Relaxed structures: amorphous SiO2/HfO2 with an oxide layer of 75% Te and 25% Nb

Each slab has the added oxide between SiO2 below and HfO2 above. Learned potentials melted, quenched and relaxed it. DFT then relaxed only its middle, for up to 12 steps.

A slab (Hf24Nb2O113Si24Te6), relaxed in r2SCAN:
169
Lattice="10.5 0 0 0 10.5 0 0 0 30" pbc="T T F"
O 3.696 0.195 5.234
O 1.957 2.213 5.272
O 0.95 10.071 5.321
O 6.264 9.827 5.434
O 7.103 7.134 5.608
O 8.821 9.131 5.617
Si 2.177 0.62 5.694
O 6.562 4.452 5.702
O 9.173 5.46 5.698
O 1.336 4.87 5.788
O 0.394 7.495 5.949
O 3.919 3.954 6.047
Si 5.102 0.3 6.091
Si 2.313 3.588 6.138
Si 7.601 5.665 6.145
Si 7.304 8.705 6.062
Si 10.387 9.056 6.105
O 5.554 1.892 6.21
Si 0.138 5.901 6.299
Si 5.445 3.518 6.505
O 2.238 0.575 7.303
O 10.259 9.547 7.648
O 4.855 10.169 7.575
O 2.057 3.175 7.686
O 6.982 8.707 7.676
O 7.612 5.646 7.767
O 0.058 5.784 7.913
O 5.776 3.847 8.095
Si 1.889 1.726 8.37
Si 5.565 8.991 8.441
O 4.657 7.613 8.48
O 0.335 1.472 8.767
Si 6.919 4.729 8.899
O 2.063 7.066 8.981
Si 10.296 10.442 8.976
Si 0.793 6.091 9.314
O 2.957 1.506 9.53
Si 3.583 6.99 9.554
O 8.038 3.861 9.691
O 8.872 0.184 9.75
O 6.242 5.735 9.946
O 5.801 9.541 9.936
O 1.318 4.721 10.049
O 3.767 5.419 9.973
O 0.816 9.763 10.067
O 10.272 6.834 10.34
Si 2.686 4.672 10.949
O 3.662 7.866 10.928
Si 3.228 1.607 11.104
Si 8.685 0.661 11.306
Si 8.363 3.773 11.298
O 4.702 1.005 11.416
O 3.152 3.192 11.44
Si 5.73 10.24 11.39
Si 6.612 5.851 11.507
O 8.751 2.257 11.596
O 7.887 6.837 11.565
Si 9.454 6.444 11.687
Si 0.951 10.097 11.658
O 7.227 0.184 11.81
O 9.524 4.805 11.796
O 2.064 0.774 11.88
O 7.007 4.354 12.027
O 9.955 0.065 12.142
O 2.479 5.569 12.266
O 5.42 6.493 12.343
Si 4.409 7.771 12.359
O 1.412 8.824 12.534
O 5.221 9.168 12.503
O 9.885 7.312 12.966
O 3.597 7.519 13.745
Si 0.676 7.949 13.706
Te 2.936 5.684 14.251
O 1.314 6.618 14.375
O 0.51 8.941 14.96
O 4.913 5.735 15.141
O 7.181 3.413 15.448
Te 6.137 7.15 15.443
Te 9.936 2.277 15.723
O 9.778 4.355 15.826
O 7.637 6.223 15.915
Te 5.418 3.277 16.063
O 2.15 5.252 16.353
O 10.087 0.412 16.47
O 1.101 2.754 16.476
Nb 0.395 9.322 16.843
O 2.368 7.957 17.029
Te 3.632 9.359 16.997
Hf 7.955 4.572 17.132
O 5.5 7.658 17.133
O 9.419 8.301 17.143
O 5.653 1.843 17.249
Nb 0.691 4.635 17.224
O 2.167 10.483 17.24
O 8.933 2.545 17.294
O 5.857 4.529 17.384
O 9.562 5.661 17.873
O 4.037 8.845 18.825
O 0.419 3.492 18.919
O 1.242 5.802 18.866
O 0.608 8.515 18.928
O 7.624 3.496 19.015
O 7.406 6.097 18.963
Hf 9.14 7.472 19.017
O 7.481 8.63 19.01
O 0.278 0.734 19.112
O 4.043 3.381 19.093
O 4.112 0.918 19.18
O 7.564 0.934 19.198
O 4.088 6.268 19.196
Hf 5.892 2.195 19.307
Hf 2.367 7.395 19.337
Hf 5.835 7.408 19.27
Hf 9.302 2.119 19.402
Te 2.507 2.161 19.362
Hf 0.549 4.795 20.575
Hf 4.109 4.823 20.605
Hf 7.602 4.811 20.601
Hf 0.481 9.955 20.584
Hf 7.553 10.002 20.596
O 9.294 8.848 20.676
Hf 4.088 10.049 20.665
O 2.291 3.59 20.78
O 5.852 3.675 20.783
O 9.399 6.175 20.827
O 2.349 8.903 20.764
O 5.725 8.859 20.756
O 9.335 3.602 20.876
O 2.329 0.972 20.993
O 5.869 6.187 21.038
O 5.801 0.925 21.056
O 9.277 0.871 21.12
O 2.288 6.179 21.081
O 0.567 5.039 22.715
O 4.07 5.04 22.716
O 7.571 5.04 22.713
O 0.565 10.289 22.718
O 4.062 10.29 22.716
O 7.567 10.29 22.716
O 0.57 2.317 22.915
O 4.071 2.317 22.916
O 7.572 2.318 22.913
O 0.57 7.567 22.911
O 4.069 7.569 22.911
O 7.568 7.567 22.908
Hf 2.319 1.205 23.202
Hf 5.822 1.207 23.201
Hf 9.32 1.205 23.203
Hf 2.32 6.456 23.198
Hf 5.819 6.456 23.196
Hf 9.319 6.455 23.196
Hf 0.57 3.791 24.303
Hf 4.071 3.791 24.303
Hf 7.572 3.795 24.301
Hf 0.568 9.042 24.301
Hf 4.068 9.043 24.301
Hf 7.568 9.04 24.3
O 2.319 2.645 24.73
O 5.823 2.647 24.727
O 9.32 2.648 24.727
O 2.32 5.087 24.671
O 5.822 5.088 24.67
O 9.319 5.091 24.674
O 2.318 7.896 24.723
O 5.819 7.896 24.724
O 9.316 7.897 24.72
O 2.317 10.337 24.675
O 5.816 10.338 24.673
O 9.318 10.338 24.677

A slab (Hf24Nb2O113Si24Te6), relaxed in r2SCAN:
169
Lattice="10.5 0 0 0 10.5 0 0 0 30" pbc="T T F"
O 8.274 3.358 5.173
O 6.327 1.685 5.255
O 5.627 4.313 5.489
O 10.084 5.055 5.583
O 4.597 10.316 5.615
O 1.891 0.118 5.714
Si 6.782 3.162 5.745
O 0.167 2.249 5.888
Si 9.652 3.538 6.029
O 1.067 7.062 6.035
O 9.786 10.264 6.014
O 9.02 7.674 6.055
O 7.184 9.766 6.117
Si 5.993 0.391 6.183
O 3.303 5.57 6.33
O 3.271 8.268 6.255
Si 3.222 9.884 6.335
Si 0.534 0.724 6.417
Si 10.114 6.482 6.393
Si 8.67 9.215 6.545
Si 2.508 6.942 6.747
Si 4.653 4.762 6.754
O 6.888 3.154 7.373
O 4.352 3.371 7.591
O 9.363 3.619 7.613
O 5.704 0.952 7.706
O 5.41 5.811 7.72
O 3.261 10.345 7.887
O 0.81 0.624 8.047
O 9.987 6.098 7.985
Si 5.638 2.513 8.18
O 8.748 9.251 8.167
O 2.224 7.022 8.339
Si 9.175 4.836 8.651
O 6.569 7.898 8.665
Si 2.168 0.381 8.936
O 7.698 5.417 8.915
Si 6.348 6.304 8.92
Si 7.708 8.807 9.414
O 8.996 1.759 9.51
O 2.61 1.778 9.691
O 5.779 2.582 9.779
Si 2.125 6.953 9.889
O 7.092 10.159 10.05
O 9.891 4.681 10.127
O 0.682 7.624 10.214
O 1.713 9.964 10.211
O 2.002 5.392 10.272
O 5.801 6.056 10.423
O 3.379 7.672 10.634
O 7.801 7.784 10.788
O 9.553 9.651 10.754
Si 0.554 9.068 10.942
Te 8.448 0.847 10.962
Si 0.691 4.874 11.061
Si 2.508 2.478 11.151
Si 5.321 2.719 11.313
O 3.844 3.39 11.36
O 1.17 3.349 11.495
Si 6.681 6.866 11.541
O 5.153 1.253 12.045
O 6.462 3.494 12.12
Si 3.911 7.948 12.145
O 2.545 1.353 12.339
O 0.598 5.83 12.398
O 5.489 7.62 12.377
O 0.861 8.617 12.492
O 3.8 9.515 12.524
O 10.27 1.165 12.583
O 7.453 5.87 12.559
Si 3.886 0.574 12.81
O 9.024 3.71 12.752
Si 7.523 4.319 13.017
O 2.905 7.087 13.099
Si 1.252 7.151 13.16
Te 10.372 2.625 13.655
O 4.089 0.862 14.421
O 7.158 4.135 14.573
O 0.76 7.209 14.679
O 8.948 9.162 14.77
Te 7.581 10.422 14.81
O 9.139 1.919 14.954
O 6.136 9.116 15.176
O 2.099 9.673 15.328
Hf 0.242 8.888 15.712
O 5.683 6.048 15.838
O 8.933 5.752 16.01
Te 3.283 0.405 16.091
O 1.994 1.76 16.277
Hf 7.275 4.869 16.354
Nb 5.676 7.772 16.433
O 7.67 0.385 16.599
O 10.411 0.015 16.847
O 4.61 2.528 16.844
O 0.19 3.536 16.997
Hf 9.39 1.625 17.05
O 7.404 2.928 17.079
Te 2.157 3.648 17.132
O 4.084 8.098 17.304
O 0.171 7.742 17.377
Hf 10.144 5.679 17.565
O 7.09 7.577 17.582
O 1.613 5.374 18.106
Te 5.894 2.521 18.168
O 8.633 4.824 18.519
O 5.75 4.374 18.632
O 2.38 3.192 18.935
O 9.149 1.529 18.963
O 5.575 9.576 19.129
O 2.1 9.695 19.09
O 9.008 9.143 19.341
Hf 0.445 8.294 19.365
Hf 3.767 8.316 19.353
O 10.205 6.482 19.641
Hf 7.157 8.195 19.558
O 5.221 7.019 19.781
O 2.268 7.076 19.912
Hf 2.024 4.98 20.173
Hf 9.007 0.382 20.534
Hf 8.968 5.064 20.516
O 3.716 1.328 20.563
Hf 5.713 5.244 20.57
O 7.53 6.526 20.566
Hf 5.562 0.337 20.714
Nb 2.096 0.361 20.702
O 0.565 1.307 20.72
O 7.22 1.33 20.685
O 3.844 4.502 20.95
O 0.337 4.253 21
O 7.285 4.046 21.085
O 0.438 9.325 21.104
O 3.801 9.339 21.116
O 7.208 9.387 21.158
O 2.076 0.06 22.725
O 5.577 0.064 22.727
O 9.068 0.064 22.726
O 2.076 5.311 22.73
O 5.578 5.315 22.731
O 9.069 5.316 22.732
O 2.079 2.785 22.921
O 5.581 2.787 22.926
O 9.079 2.788 22.924
O 2.079 8.034 22.923
O 5.579 8.036 22.927
O 9.078 8.037 22.924
Hf 0.329 3.9 23.212
Hf 3.829 3.9 23.212
Hf 7.329 3.905 23.215
Hf 0.329 9.148 23.208
Hf 3.83 9.149 23.209
Hf 7.328 9.154 23.212
Hf 2.079 1.313 24.308
Hf 5.58 1.314 24.312
Hf 9.078 1.315 24.311
Hf 2.079 6.563 24.313
Hf 5.58 6.564 24.316
Hf 9.077 6.565 24.316
O 0.326 0.019 24.678
O 3.828 0.018 24.68
O 7.327 0.02 24.688
O 0.33 2.46 24.737
O 3.828 2.459 24.738
O 7.33 2.462 24.739
O 0.327 5.269 24.683
O 3.829 5.269 24.686
O 7.326 5.271 24.694
O 0.329 7.711 24.738
O 3.828 7.711 24.74
O 7.33 7.713 24.741

A slab (Hf24Nb2O113Si24Te6), relaxed in r2SCAN:
169
Lattice="10.5 0 0 0 10.5 0 0 0 30" pbc="T T F"
O 10.432 10.447 5.019
O 2.629 0.649 5.12
O 0.204 5.222 5.117
O 7.85 9.579 5.142
O 2.8 4.302 5.237
O 0.784 2.546 5.297
O 5.471 4.987 5.348
O 8.093 5.905 5.308
O 6.049 7.687 5.501
O 9.876 7.841 5.47
O 5.212 10.276 5.516
Si 1.084 0.961 5.601
Si 1.238 4.073 5.698
Si 9.383 9.387 5.712
O 4.524 2.376 5.832
Si 6.55 6.152 5.815
Si 9.622 6.257 5.817
Si 4.257 4.004 5.932
Si 6.425 9.243 5.9
Si 4.026 0.804 5.988
O 1.032 0.646 7.188
O 1.184 4.244 7.31
O 9.28 9.691 7.317
O 6.723 6.075 7.409
O 9.85 6.064 7.436
O 3.598 0.367 7.522
O 4.113 4.438 7.489
O 6.734 9.429 7.502
Si 2.177 0.593 8.31
Si 0.467 5.274 8.33
Si 8.024 10.09 8.266
O 7.815 1.216 8.356
O 5.628 2.714 8.636
Si 4.75 4.048 8.927
Si 6.354 6.518 8.93
O 2.331 2.046 8.958
O 1.553 6.189 9.069
O 5.236 7.701 9.174
Si 6.665 1.739 9.367
O 1.332 10.178 9.427
O 10.262 4.376 9.512
O 5.713 5.171 9.55
O 8.855 9.7 9.639
O 5.731 0.5 9.863
O 7.599 6.951 9.903
O 3.692 3.817 10.133
Si 10.458 9.506 10.114
O 0.321 7.947 10.197
Si 2.704 2.574 10.421
Si 1.531 6.918 10.595
O 7.377 2.292 10.707
O 3.143 7.21 10.659
Si 4.573 7.913 10.667
Si 0.298 4.21 11.034
Si 4.788 0.455 11.2
O 3.457 1.381 11.209
O 1.38 3.009 11.221
O 4.305 9.43 11.176
O 1.028 5.592 11.489
Si 7.356 7.145 11.52
O 5.732 7.372 11.707
O 10.29 10.047 11.652
O 9.578 3.875 12.013
Si 7.193 1.766 12.241
O 7.659 5.722 12.235
O 8.176 8.399 12.156
O 5.709 1.089 12.386
O 1.54 7.844 12.427
O 8.181 0.577 12.686
Si 9.065 9.698 12.682
Si 8.362 4.427 12.919
O 7.328 3.143 13.103
O 3.254 6.239 13.588
Te 2.011 10.108 13.801
Te 1.528 6.788 13.893
O 3.816 10.142 14.078
O 9.611 9.449 14.176
O 8.845 4.851 14.363
Te 5.031 5.617 14.482
O 1.593 8.514 14.938
Te 5.969 9.602 14.893
O 1.679 0.888 15.187
O 4.135 4.198 15.331
O 6.988 7.987 15.267
O 6.635 0.807 15.49
O 6.593 5.487 15.836
O 9.833 6.892 15.78
O 4.362 6.717 15.874
O 9.217 1.461 16.048
Hf 9.944 8.836 16.131
Nb 8.512 5.598 16.163
Te 3.422 2.058 16.374
Te 7.573 2.325 16.37
O 1.873 3.167 16.395
O 5.138 9.252 16.518
Hf 0.506 1.571 16.921
O 8.924 4.043 16.988
O 1.738 6.096 17.111
Hf 6.063 7.444 17.118
Hf 3.49 5.148 17.19
O 8.441 9.257 17.243
O 0.632 10.056 17.251
O 2.553 1.165 17.841
O 4.091 3.163 17.816
O 7.918 6.692 17.75
O 7.116 1.878 18.111
O 5.046 5.992 18.168
O 10.471 7.76 18.284
O 10.414 1.887 18.741
O 3.24 8.912 18.673
Nb 1.136 6.119 18.917
O 6.382 8.534 18.874
Hf 8.53 8.424 19.026
Hf 1.362 9.283 19.068
O 10.139 5.077 19.214
O 2.849 5.222 19.176
O 6.683 4.433 19.607
Hf 3.159 1.954 19.729
O 9.842 9.798 19.847
O 4.889 0.742 19.851
Hf 4.771 9.063 19.926
Hf 6.378 2.272 20.012
Hf 4.819 5.361 20.141
O 1.556 7.431 20.207
Hf 8.46 4.939 20.262
O 2.02 0.248 20.36
Hf 9.623 1.276 20.384
O 4.574 3.297 20.409
O 7.635 0.568 20.464
O 1.881 3.194 20.503
O 8.13 6.977 20.591
O 4.428 7.22 20.561
O 8.434 2.958 20.718
O 5.839 9.075 21.786
O 0.432 1.584 21.976
O 0.692 5.407 22.04
O 5.924 5.504 21.976
O 3.175 8.889 22.095
O 3.192 1.771 22.24
O 5.987 1.923 22.152
O 3.252 5.427 22.154
O 0.744 8.871 22.165
Hf 7.178 0.083 22.388
Hf 2.352 3.634 22.382
O 8.447 5.127 22.444
Hf 2.145 7.089 22.4
Hf 2.063 0.085 22.464
Hf 7.388 6.954 22.571
O 8.423 8.979 22.615
O 8.498 1.495 23.04
Hf 7.299 3.432 23.53
Hf 4.662 8.862 23.509
Hf 10.026 5.313 23.628
Hf 4.781 5.562 23.663
Hf 10.084 8.654 23.666
Hf 4.714 1.675 23.762
Hf 10.259 1.975 23.761
O 3.938 3.639 23.832
O 1.022 3.638 23.907
O 6.01 7.391 23.945
O 0.832 7.065 23.97
O 3.518 7.179 23.998
O 5.957 10.398 23.957
O 0.43 0.05 24.114
O 3.407 0.022 24.071
O 8.892 7.005 24.088
O 6.47 4.918 24.449
O 9.109 3.585 24.47
O 6.239 2.366 24.769

A slab (Hf24Nb2O113Si24Te6), relaxed in r2SCAN:
169
Lattice="10.5 0 0 0 10.5 0 0 0 30" pbc="T T F"
O 8.019 7.15 5.21
O 6.321 9.27 5.315
O 5.318 6.712 5.461
O 4.869 4.063 5.602
O 8.17 0.663 5.665
O 5.598 1.404 5.837
Si 6.573 7.713 5.787
O 0.346 6.641 5.857
O 3.066 2.214 6.015
Si 6.651 0.181 6.102
O 2.818 5.676 6.108
Si 4.449 5.534 6.202
Si 9.285 6.987 6.248
O 0.367 1.914 6.253
Si 4.62 2.615 6.335
O 8.524 3.012 6.434
Si 9.27 1.555 6.53
O 1.88 10.378 6.58
Si 1.857 1.486 6.812
Si 1.638 6.504 6.859
O 9.398 8.479 6.9
O 8.886 5.684 7.13
O 2.342 7.92 7.178
O 6.735 7.722 7.407
Si 8.494 4.187 7.547
O 6.513 10.289 7.7
O 4.791 5.529 7.797
Si 1.972 9.331 7.813
O 9.37 0.597 7.853
O 4.869 2.918 7.936
O 7.057 4.287 8.247
Si 9.541 9.507 8.156
O 1.124 5.967 8.325
O 2.27 1.735 8.4
Si 6.81 8.898 8.517
O 9.59 3.572 8.575
Si 5.484 4.293 8.592
O 0.569 9.319 8.65
O 3.149 9.835 8.805
O 8.331 9.038 9.142
Si 3.038 0.814 9.556
O 5.792 8.711 9.705
Si 0.977 5.826 9.922
O 4.511 1.391 9.975
O 5.135 4.096 10.144
Si 9.771 3.462 10.158
O 10.163 6.759 10.267
O 0.626 4.306 10.393
O 2.311 6.28 10.66
O 9.842 1.975 10.823
Si 4.914 2.664 10.912
O 8.43 4.127 10.877
O 2.262 0.877 11.019
Si 5.484 8.223 11.196
O 6.086 6.739 11.432
O 3.887 8.233 11.392
O 6.377 2.399 11.606
O 3.663 2.884 11.924
Te 9.097 6.632 11.853
Si 3.031 6.967 11.946
Si 7.516 3.464 12.091
Si 2.455 1.863 12.334
O 6.114 9.267 12.294
Si 9.991 1.9 12.464
O 4.085 5.919 12.595
O 0.987 2.502 12.695
O 6.729 4.652 12.821
O 10.339 5.556 12.751
O 9.892 8.044 12.832
Si 5.704 5.948 12.936
O 8.662 2.719 13.012
O 1.965 7.544 12.987
O 9.949 0.446 13.203
O 2.941 1.271 13.781
O 6.566 7.106 13.772
Te 0.467 7.031 14.177
Nb 6.366 8.962 14.157
O 5.188 5.31 14.644
O 8.088 9.373 14.62
O 5.702 0.3 14.659
O 9.055 6.5 14.815
O 0.358 8.863 15.078
Te 9.846 10.421 15.069
O 4.859 8.266 15.245
Si 2.401 1.713 15.274
O 2.269 3.319 15.417
O 1.069 0.877 15.603
Te 5.486 1.851 15.622
Te 4.945 6.489 16.083
O 3.696 1.345 16.359
Te 8.708 5.499 16.398
O 3.135 6.157 16.74
O 6.774 1.488 16.893
O 0.022 5.997 16.935
O 7.405 6.767 16.888
Hf 1.572 4.4 16.967
O 0.151 3.095 17.259
O 2.509 3.305 18.352
O 8.714 0.378 18.598
O 5.33 2.825 18.649
O 1.691 8.116 18.63
O 5.178 8.053 18.593
O 5.236 0.368 18.744
O 1.703 0.656 18.695
Hf 10.334 1.702 18.71
O 8.486 2.805 18.694
O 8.698 5.501 18.651
O 8.796 8.043 18.731
O 1.676 5.579 18.802
O 5.237 5.599 18.751
Hf 3.568 1.629 18.958
Nb 6.934 1.681 19.02
Hf -0.001 6.937 19.042
Hf 3.432 6.911 18.959
Hf 6.965 6.939 18.974
O 0.101 3.13 20.127
Hf 1.69 9.593 20.131
Hf 1.869 4.184 20.246
Hf 5.238 4.239 20.2
Hf 8.733 4.224 20.2
Hf 5.178 9.445 20.161
Hf 8.778 9.523 20.153
O 3.432 8.368 20.404
O 6.961 8.431 20.391
O 3.542 3.007 20.541
O 6.939 3.063 20.501
O 0.021 8.409 20.489
O 3.46 0.371 20.607
O 10.436 0.43 20.578
O 7.019 0.471 20.566
O 3.47 5.628 20.623
O 7.033 5.63 20.622
O 10.405 5.646 20.652
O 1.729 4.513 22.301
O 5.224 4.514 22.303
O 8.734 4.517 22.303
O 1.724 9.764 22.296
O 5.234 9.765 22.297
O 8.729 9.766 22.296
O 1.733 1.792 22.484
O 5.227 1.793 22.489
O 8.73 1.792 22.489
O 1.73 7.038 22.494
O 5.229 7.04 22.491
O 8.727 7.041 22.492
Hf 3.479 0.675 22.775
Hf 6.979 0.675 22.777
Hf 10.481 0.673 22.776
Hf 3.479 5.921 22.786
Hf 6.978 5.925 22.783
Hf 10.478 5.922 22.786
Hf 1.731 3.257 23.882
Hf 5.228 3.257 23.884
Hf 8.732 3.257 23.882
Hf 1.729 8.508 23.881
Hf 5.23 8.509 23.88
Hf 8.729 8.512 23.881
O 3.477 9.799 24.243
O 3.479 2.105 24.309
O 6.979 2.111 24.305
O 10.483 2.108 24.303
O 3.475 4.548 24.26
O 6.979 4.551 24.254
O 10.483 4.55 24.26
O 3.481 7.358 24.312
O 6.978 7.361 24.309
O 10.477 7.36 24.309
O 6.981 9.804 24.252
O 10.478 9.802 24.251

A slab (Hf24Nb2O113Si24Te6), relaxed in r2SCAN:
169
Lattice="10.5 0 0 0 10.5 0 0 0 30" pbc="T T F"
O 5.676 0.878 5.152
O 5.989 3.707 5.284
O 4.788 8.552 5.368
O 7.83 5.786 5.56
O 5.156 6.067 5.915
Si 5.959 2.256 6.034
O -0.001 6.681 6.007
O 2.629 6.923 6.047
Si 5.198 10.013 5.971
Si 6.423 5.077 6.06
Si 4.192 7.309 6.274
O 2.158 2.069 6.429
O 1.403 4.589 6.424
Si 8.938 6.659 6.415
O 8.448 8.192 6.408
O 8.978 0.225 6.643
O 3.774 10.405 6.64
O 7.445 2.252 6.658
Si 1.363 6.176 6.747
O 10.113 2.678 6.95
O 6.44 9.789 6.992
O 4.737 2.256 7.134
Si 1.163 3.161 7.11
Si 3.377 1.341 7.224
Si 8.029 9.513 7.2
Si 8.837 1.728 7.255
O 6.666 4.734 7.654
O 8.926 6.031 7.925
O 4.245 7.67 7.872
O 1.363 6.406 8.375
O 6.693 7.176 8.495
Si 7.486 5.762 8.608
O 2.813 1.052 8.722
O 1.645 3.34 8.666
O 8.263 9.516 8.811
O 8.643 1.626 8.862
Si 5.213 7.354 9.112
Si 1.6 4.926 9.332
O 0.244 0.168 9.457
Si 9.091 0.208 9.611
O 5.175 5.844 9.802
Si 1.736 0.732 9.895
O 5.832 1.026 9.907
O 7.69 4.996 10.014
O 2.906 5.017 10.26
O 4.607 8.316 10.275
O 0.424 4.936 10.403
O 2.585 10.129 10.742
Te 7 1.85 10.955
O 1.496 1.907 10.977
Si 4.33 5.195 11.004
O 9.177 6.869 10.979
Te 2.626 8.31 10.981
O 8.444 0.419 11.087
Si 8.321 5.532 11.383
O 4.879 3.814 11.635
O 0.648 8.644 11.688
Si 0.315 4.841 12.028
O 9.246 4.411 12.131
O 4.209 6.221 12.247
Si 10.067 7.574 12.169
Si 1.782 2.291 12.523
O 7.235 5.969 12.482
O 6 1.706 12.666
O 1.397 3.864 12.675
O 0.47 6.299 12.747
O 3.354 8.539 12.743
O 3.334 2.071 12.88
Si 4.789 2.762 12.911
O 6.076 8.185 12.893
Si 4.609 7.52 13.152
O 8.863 7.999 13.205
Si 7.382 7.322 13.4
O 0.831 1.498 13.533
O 4.973 3.488 14.351
O 0.8 9.625 14.522
O 4.491 7.171 14.721
Si 0.687 0.73 14.942
O 7.134 6.928 14.936
Te 2.057 8.419 15.274
O 3.42 9.633 15.545
O 9.754 0.986 15.62
O 1.828 1.125 16.018
O 3.018 4.802 15.973
Te 4.817 4.322 16.069
Te 5.928 8.016 16.119
O 8.098 9.517 16.852
O 1.506 8.88 17.059
O 4.534 2.888 17.197
Nb 8.774 0.725 17.262
O 0.695 3.667 17.265
O 4.512 7.456 17.326
Nb 2.738 0.056 17.378
Te 1.523 5.299 17.384
O 7.026 7.145 17.426
O 7.798 2.265 17.451
O 4.438 10.245 17.806
O 10.191 1.143 18.542
O 2.565 1.611 18.716
O 0.094 6.165 18.705
Hf 7.913 8.421 18.693
O 2.558 4.39 18.891
O 7.942 0.079 19.044
O 6.093 4.274 19.149
O 2.618 6.96 19.093
O 9.807 8.978 19.092
Hf 0.81 2.816 19.239
Hf 4.228 8.321 19.163
O 2.441 9.531 19.16
Hf 4.369 2.921 19.341
O 9.51 3.742 19.346
O 5.944 1.697 19.402
Hf 7.635 2.88 19.444
O 6.125 8.896 19.386
Hf 0.947 8.041 19.545
O 7.999 6.652 20.043
Hf 9.559 0.162 20.525
Hf 9.691 5.421 20.517
O 4.61 6.792 20.515
Hf 6.339 0.094 20.583
Hf 6.269 5.639 20.615
Hf 2.562 0.428 20.713
Hf 2.686 5.611 20.654
O 0.784 1.471 20.772
O 8.061 1.578 20.931
O 3.958 1.755 20.885
O 1.01 4.175 20.931
O 4.308 4.295 20.995
O 0.863 6.712 21.044
O 4.336 9.6 20.984
O 7.839 4.306 21.104
O 0.858 9.425 21.105
O 7.968 9.387 21.15
O 2.64 0.107 22.722
O 6.14 0.111 22.723
O 9.632 0.112 22.724
O 2.641 5.357 22.722
O 6.138 5.36 22.721
O 9.632 5.361 22.722
O 2.644 2.831 22.914
O 6.145 2.834 22.919
O 9.644 2.835 22.919
O 2.645 8.082 22.915
O 6.145 8.084 22.92
O 9.643 8.086 22.919
Hf 0.894 3.948 23.206
Hf 4.394 3.949 23.206
Hf 7.893 3.951 23.209
Hf 0.895 9.198 23.206
Hf 4.396 9.198 23.207
Hf 7.893 9.201 23.211
Hf 2.644 1.362 24.306
Hf 6.144 1.363 24.309
Hf 9.643 1.365 24.308
Hf 2.645 6.611 24.304
Hf 6.145 6.611 24.308
Hf 9.643 6.614 24.307
O 0.891 0.069 24.676
O 4.395 0.068 24.679
O 7.889 0.072 24.683
O 0.897 2.51 24.732
O 4.392 2.51 24.733
O 7.895 2.513 24.735
O 0.891 5.318 24.674
O 4.394 5.317 24.677
O 7.889 5.321 24.681
O 0.897 7.759 24.732
O 4.394 7.759 24.733
O 7.896 7.762 24.735
